Relaxed structures: I4/mmm Ba2SnO4(001) on P42/mnm MgF2(100)

5 cells of Ba2SnO4(001) on 6 of MgF2(100), with [120] along [001]; the film is strained by −1.0% and −2.0% in the plane and +1.3% along its normal. The learned potential PET-MAD placed the film on the substrate, for up to three pairs of terminations. DFT then relaxed up to 6 Å on each side of the interface, with the rest of the substrate held and the rest of the film rigid, and the same atoms of each slab alone.

The interface (30 Ba, 96 F, 48 Mg, 60 O and 15 Sn atoms), relaxed in r2SCAN+rVV10:
249
Lattice="9.08 0 0 0 9.1727 0 0 0 51.84" pbc="T T F"
F -0.001 1.638 6.751
F 3.026 1.638 6.751
F 6.052 1.638 6.751
F -0.001 6.224 6.751
F 3.026 6.224 6.751
F 6.052 6.224 6.751
Mg 1.513 2.237 7.734
Mg 4.539 2.237 7.734
Mg 7.566 2.237 7.734
Mg 1.513 6.823 7.734
Mg 4.539 6.823 7.734
Mg 7.566 6.823 7.734
F 0 3.308 8.58
F 3.026 3.308 8.58
F 6.053 3.308 8.58
F 0 7.894 8.58
F 3.026 7.894 8.58
F 6.053 7.894 8.58
F 1.513 0.953 9.193
F 4.539 0.953 9.193
F 7.566 0.953 9.193
F 1.513 5.539 9.193
F 4.539 5.539 9.193
F 7.566 5.539 9.193
Mg -0.001 0.003 10.071
Mg 3.026 0.003 10.071
Mg 6.053 0.003 10.071
Mg -0.001 4.589 10.071
Mg 3.026 4.589 10.071
Mg 6.053 4.589 10.071
F 1.513 3.659 10.96
F 4.54 3.659 10.96
F 7.566 3.659 10.96
F 1.513 8.246 10.96
F 4.54 8.246 10.96
F 7.566 8.246 10.96
F 0 1.375 11.481
F 3.027 1.375 11.481
F 6.053 1.375 11.481
F 0 5.961 11.481
F 3.027 5.961 11.481
F 6.053 5.961 11.481
Mg 1.513 2.293 12.381
Mg 4.54 2.293 12.381
Mg 7.567 2.293 12.381
Mg 1.513 6.88 12.381
Mg 4.54 6.88 12.381
Mg 7.567 6.88 12.381
F 0 3.198 13.286
F 3.027 3.198 13.286
F 6.053 3.198 13.286
F 0 7.784 13.286
F 3.027 7.784 13.286
F 6.053 7.784 13.286
F 1.513 0.905 13.769
F 4.54 0.905 13.769
F 7.567 0.905 13.769
F 1.513 5.491 13.769
F 4.54 5.491 13.769
F 7.567 5.491 13.769
Mg 0 0 14.674
Mg 3.027 0 14.674
Mg 6.053 0 14.674
Mg 0 4.586 14.674
Mg 3.027 4.586 14.674
Mg 6.053 4.586 14.674
F 1.513 3.682 15.579
F 4.54 3.682 15.579
F 7.567 3.682 15.579
F 1.513 8.268 15.579
F 4.54 8.268 15.579
F 7.567 8.268 15.579
F 0 1.388 16.063
F 3.027 1.388 16.063
F 6.053 1.388 16.063
F 0 5.975 16.063
F 3.027 5.975 16.063
F 6.053 5.975 16.063
Mg 1.513 2.293 16.967
Mg 4.54 2.293 16.967
Mg 7.567 2.293 16.967
Mg 1.513 6.88 16.967
Mg 4.54 6.88 16.967
Mg 7.567 6.88 16.967
F 0 3.198 17.872
F 3.027 3.198 17.872
F 6.053 3.198 17.872
F 0 7.784 17.872
F 3.027 7.784 17.872
F 6.053 7.784 17.872
F 1.513 0.905 18.356
F 4.54 0.905 18.356
F 7.567 0.905 18.356
F 1.513 5.491 18.356
F 4.54 5.491 18.356
F 7.567 5.491 18.356
Mg 0 0 19.261
Mg 3.027 0 19.261
Mg 6.053 0 19.261
Mg 0 4.586 19.261
Mg 3.027 4.586 19.261
Mg 6.053 4.586 19.261
F 1.517 8.243 20.148
F 4.542 8.26 20.145
F 1.516 3.67 20.169
F 4.536 3.658 20.158
F 7.569 3.656 20.169
F 7.563 8.248 20.165
F 0.006 1.362 20.722
F 3.015 1.362 20.707
F 6.063 1.354 20.701
F 9.067 5.94 20.703
F 3.016 5.957 20.672
F 6.079 5.96 20.682
Mg 4.55 6.898 21.53
Mg 1.514 2.331 21.605
Mg 4.537 2.277 21.58
Mg 7.57 2.296 21.614
Mg 1.505 6.875 21.572
Mg 7.572 6.887 21.612
F 6.025 3.244 22.425
F 3.037 7.825 22.42
F 0.014 7.873 22.397
F 0.002 3.267 22.488
F 3.05 3.26 22.483
F 6.043 7.83 22.473
F 4.548 5.578 22.933
F 1.539 1.034 23.085
F 4.565 0.999 23.09
F 7.563 1.024 23.138
F 1.463 5.627 23.098
F 7.567 5.614 23.158
Mg 6.033 4.526 23.852
Mg 3.02 4.65 23.866
Mg 0.041 9.133 23.872
Mg 3.029 9.101 23.863
Mg 9.031 4.495 24.042
Mg 6.095 9.053 23.999
F 7.468 3.64 24.747
F 1.565 3.877 24.847
F 7.678 8.317 24.777
F 1.528 8.384 24.797
F 4.508 8.51 24.909
F 4.525 4.3 24.973
O 1.111 1.191 27.432
O 8.408 4.9 27.394
Ba 7.454 2.156 27.54
O 4.759 2.951 27.51
O 2.949 6.651 27.464
Ba 0.217 7.635 27.496
O 6.517 8.597 27.465
Ba 3.859 0.245 27.591
Ba 2.06 3.908 27.576
Ba 5.605 5.776 27.556
O 8.383 0.273 29.508
Sn 1.109 1.189 29.505
O 0.198 3.03 29.491
Sn 4.754 3.013 29.548
O 6.572 3.953 29.486
O 3.857 4.857 29.538
Sn 8.384 4.876 29.483
O 1.116 5.775 29.527
Sn 2.927 6.686 29.522
O 7.466 6.699 29.473
O 4.747 7.606 29.53
O 2.022 8.525 29.507
Sn 6.568 8.535 29.518
O 5.661 1.187 29.603
O 2.923 2.104 29.563
Ba 3.833 0.264 31.507
Ba 7.485 2.115 31.498
Ba 2.014 3.944 31.5
Ba 5.668 5.779 31.497
Ba 0.203 7.611 31.49
O 1.098 1.192 31.6
O 4.761 3.044 31.625
O 8.374 4.866 31.585
O 2.925 6.697 31.608
O 6.584 8.499 31.609
O 3.839 0.273 34.143
O 7.471 2.107 34.143
O 2.023 3.942 34.143
O 5.655 5.776 34.143
O 0.207 7.611 34.143
Ba 1.117 1.191 34.253
Ba 4.749 3.026 34.253
Ba 8.381 4.86 34.253
Ba 2.933 6.695 34.253
Ba 6.565 8.529 34.253
Sn 3.84 0.274 36.233
O 8.379 0.274 36.233
O 5.656 1.191 36.233
O 2.931 2.108 36.233
Sn 7.471 2.108 36.233
O 0.208 3.025 36.233
Sn 2.023 3.943 36.233
O 6.563 3.943 36.233
O 3.84 4.86 36.233
O 1.115 5.777 36.233
Sn 5.655 5.777 36.233
O 7.472 6.694 36.233
Sn 0.207 7.612 36.233
O 4.747 7.612 36.233
O 2.024 8.529 36.233
Ba 1.116 1.191 38.213
Ba 4.748 3.026 38.213
Ba 8.38 4.86 38.213
Ba 2.932 6.694 38.213
Ba 6.564 8.529 38.213
O 3.839 0.273 38.325
O 7.471 2.107 38.325
O 2.023 3.942 38.325
O 5.655 5.776 38.325
O 0.207 7.611 38.325
O 1.115 1.192 40.857
O 4.747 3.027 40.857
O 8.379 4.862 40.857
O 2.931 6.696 40.857
O 6.563 8.531 40.857
Ba 3.838 0.273 40.969
Ba 7.47 2.107 40.969
Ba 2.022 3.942 40.969
Ba 5.654 5.776 40.969
Ba 0.206 7.611 40.969
O 8.379 0.273 42.943
Sn 1.115 1.191 42.946
O 5.654 1.19 42.945
O 2.93 2.108 42.943
O 0.206 3.025 42.945
Sn 4.747 3.025 42.946
O 6.562 3.942 42.943
O 3.838 4.859 42.945
Sn 8.379 4.86 42.946
O 1.115 5.777 42.943
Sn 2.931 6.694 42.946
O 7.47 6.694 42.945
O 4.747 7.612 42.943
O 2.022 8.528 42.945
Sn 6.563 8.529 42.946
Ba 3.842 0.272 44.922
Ba 7.474 2.107 44.922
Ba 2.026 3.942 44.922
Ba 5.658 5.776 44.922
Ba 0.21 7.61 44.922
O 1.113 1.189 45.002
O 4.745 3.023 45.002
O 8.377 4.858 45.002
O 2.929 6.693 45.002
O 6.561 8.527 45.002

The strained slab of I4/mmm Ba2SnO4(001) alone (30 Ba, 60 O and 15 Sn atoms), relaxed in r2SCAN+rVV10:
105
Lattice="9.08 0 0 0 9.1727 0 0 0 30.72" pbc="T T F"
O 1.119 1.192 6.586
O 4.755 3.03 6.586
O 8.382 4.864 6.586
O 2.935 6.702 6.586
O 6.567 8.534 6.586
Ba 3.845 0.281 6.679
Ba 7.476 2.117 6.679
Ba 2.029 3.953 6.679
Ba 5.663 5.786 6.679
Ba 0.214 7.623 6.679
O 8.385 0.28 8.648
Sn 1.121 1.198 8.643
O 5.66 1.198 8.646
O 2.937 2.115 8.644
O 0.213 3.032 8.643
Sn 4.752 3.032 8.642
O 6.568 3.949 8.649
O 3.844 4.866 8.642
Sn 8.384 4.867 8.643
O 1.121 5.783 8.645
Sn 2.937 6.701 8.643
O 7.477 6.701 8.645
O 4.752 7.618 8.648
O 2.028 8.536 8.647
Sn 6.568 8.536 8.643
Ba 3.845 0.281 10.627
Ba 7.477 2.115 10.627
Ba 2.029 3.95 10.627
Ba 5.66 5.784 10.627
Ba 0.213 7.618 10.627
O 1.121 1.2 10.73
O 4.75 3.033 10.73
O 8.386 4.867 10.731
O 2.936 6.699 10.731
O 6.568 8.536 10.731
O 3.844 0.279 13.269
O 7.476 2.114 13.269
O 2.028 3.948 13.269
O 5.66 5.783 13.269
O 0.212 7.618 13.269
Ba 1.121 1.198 13.379
Ba 4.753 3.032 13.379
Ba 8.386 4.867 13.379
Ba 2.938 6.701 13.379
Ba 6.569 8.536 13.379
Sn 3.844 0.28 15.36
O 8.383 0.28 15.359
O 5.661 1.197 15.36
O 2.935 2.115 15.359
Sn 7.476 2.115 15.36
O 0.213 3.032 15.36
Sn 2.028 3.949 15.36
O 6.567 3.949 15.359
O 3.845 4.867 15.36
O 1.119 5.784 15.359
Sn 5.66 5.784 15.36
O 7.477 6.701 15.36
Sn 0.212 7.618 15.36
O 4.751 7.618 15.359
O 2.029 8.536 15.36
Ba 1.121 1.198 17.339
Ba 4.753 3.032 17.339
Ba 8.385 4.867 17.339
Ba 2.937 6.701 17.339
Ba 6.569 8.536 17.339
O 3.843 0.28 17.451
O 7.475 2.114 17.451
O 2.027 3.949 17.451
O 5.659 5.783 17.451
O 0.211 7.618 17.451
O 1.12 1.199 19.983
O 4.752 3.034 19.983
O 8.384 4.868 19.983
O 2.936 6.703 19.983
O 6.568 8.537 19.983
Ba 3.843 0.279 20.095
Ba 7.475 2.114 20.095
Ba 2.027 3.948 20.095
Ba 5.659 5.783 20.095
Ba 0.211 7.618 20.095
O 8.383 0.28 22.069
Sn 1.119 1.197 22.072
O 5.659 1.197 22.071
O 2.935 2.115 22.069
O 0.211 3.032 22.071
Sn 4.751 3.032 22.072
O 6.567 3.949 22.069
O 3.843 4.866 22.071
Sn 8.383 4.866 22.072
O 1.119 5.784 22.069
Sn 2.935 6.701 22.072
O 7.475 6.701 22.071
O 4.751 7.618 22.069
O 2.027 8.535 22.071
Sn 6.567 8.535 22.072
Ba 3.847 0.279 24.049
Ba 7.479 2.114 24.049
Ba 2.031 3.948 24.049
Ba 5.663 5.783 24.049
Ba 0.215 7.617 24.049
O 1.117 1.196 24.128
O 4.749 3.03 24.128
O 8.381 4.865 24.128
O 2.933 6.699 24.128
O 6.565 8.534 24.128
